Relaxed structures: F-43m GaAs(110) on Fm-3m LaP(100)

5 cells of GaAs(110) on 6 of LaP(100), with [1-11] along [01-3]; the film is strained by +1.6% and −4.2% in the plane and +0.2% along its normal. The learned potential PET-MAD placed the film on the substrate, for up to three pairs of terminations. DFT then relaxed up to 6 Å on each side of the interface, with the rest of the substrate held and the rest of the film rigid, and the same atoms of each slab alone.

The strained slab of F-43m GaAs(110) alone (60 As and 60 Ga atoms), relaxed in r2SCAN+rVV10:
120
Lattice="4.2778 8.5556 0 -8.5556 8.5556 0 0 0 35.84" pbc="T T F"
As -2.317 5.011 6.667
As 1.106 6.721 6.667
As -8.306 8.433 6.666
As -4.884 10.144 6.666
As -1.461 11.856 6.668
Ga -4.582 5.265 7.358
Ga -1.158 6.975 7.359
Ga 2.262 8.686 7.357
Ga -7.149 10.397 7.358
Ga -3.727 12.107 7.36
Ga -1.777 3.938 8.823
Ga 1.645 5.647 8.822
Ga -4.343 9.07 8.823
Ga -0.92 10.782 8.823
Ga -3.489 15.914 8.822
As 0.595 3.469 8.934
As -5.393 6.893 8.934
As -1.971 8.604 8.934
As 1.453 10.313 8.934
As -4.538 13.737 8.935
As -2.384 5.151 10.897
Ga -4.757 5.62 10.932
As 1.039 6.861 10.896
Ga -1.335 7.33 10.932
As -8.372 8.572 10.897
Ga 2.088 9.04 10.932
As -4.951 10.284 10.897
Ga -7.324 10.752 10.933
As -1.528 11.996 10.896
Ga -3.902 12.463 10.931
As 0.6 3.46 12.914
Ga -1.768 3.918 12.915
Ga 1.654 5.629 12.915
As -5.389 6.882 12.914
As -1.966 8.593 12.914
Ga -4.335 9.051 12.915
As 1.456 10.304 12.914
Ga -0.913 10.762 12.915
As -4.533 13.726 12.914
Ga -3.479 15.896 12.915
As -2.394 5.171 14.916
Ga -4.763 5.629 14.916
As 1.028 6.882 14.916
Ga -1.34 7.34 14.916
As -8.383 8.593 14.916
Ga 2.082 9.051 14.916
As -4.961 10.304 14.916
Ga -7.329 10.762 14.916
As -1.539 12.015 14.916
Ga -3.907 12.473 14.916
As 0.6 3.46 16.918
Ga -1.768 3.918 16.918
Ga 1.654 5.629 16.918
As -5.389 6.882 16.918
As -1.966 8.593 16.918
Ga -4.335 9.051 16.918
As 1.456 10.304 16.918
Ga -0.913 10.762 16.918
As -4.533 13.726 16.918
Ga -3.479 15.896 16.918
As -2.394 5.171 18.92
Ga -4.763 5.629 18.92
As 1.028 6.882 18.92
Ga -1.34 7.34 18.92
As -8.383 8.593 18.92
Ga 2.082 9.051 18.92
As -4.961 10.304 18.92
Ga -7.329 10.762 18.92
As -1.539 12.015 18.92
Ga -3.907 12.473 18.92
As 0.6 3.46 20.922
Ga -1.768 3.918 20.922
Ga 1.654 5.629 20.922
As -5.389 6.882 20.922
As -1.966 8.593 20.922
Ga -4.335 9.051 20.922
As 1.456 10.304 20.922
Ga -0.913 10.762 20.922
As -4.533 13.726 20.922
Ga -3.479 15.896 20.922
As -2.394 5.171 22.924
Ga -4.763 5.629 22.924
As 1.028 6.882 22.924
Ga -1.34 7.34 22.924
As -8.383 8.593 22.924
Ga 2.082 9.051 22.924
As -4.961 10.304 22.924
Ga -7.329 10.762 22.924
As -1.539 12.015 22.924
Ga -3.907 12.473 22.924
As 0.612 3.437 24.941
Ga -1.761 3.905 24.906
Ga 1.661 5.616 24.906
As -5.377 6.859 24.941
As -1.955 8.57 24.941
Ga -4.328 9.039 24.906
As 1.467 10.281 24.941
Ga -0.906 10.75 24.906
As -4.522 13.704 24.941
Ga -3.472 15.883 24.906
As -2.4 5.182 26.902
As 1.023 6.893 26.902
As -8.389 8.604 26.902
As -4.966 10.315 26.902
As -1.544 12.026 26.902
Ga -4.771 5.649 27.017
Ga -1.349 7.36 27.017
Ga 2.073 9.071 27.017
Ga -7.338 10.782 27.017
Ga -3.916 12.493 27.017
Ga -1.588 3.555 28.48
Ga 1.835 5.266 28.48
Ga -4.154 8.688 28.48
Ga -0.732 10.399 28.48
Ga -3.299 15.533 28.48
As 0.678 3.302 29.174
As -5.311 6.724 29.174
As -1.889 8.435 29.174
As 1.533 10.146 29.174
As -4.456 13.568 29.174
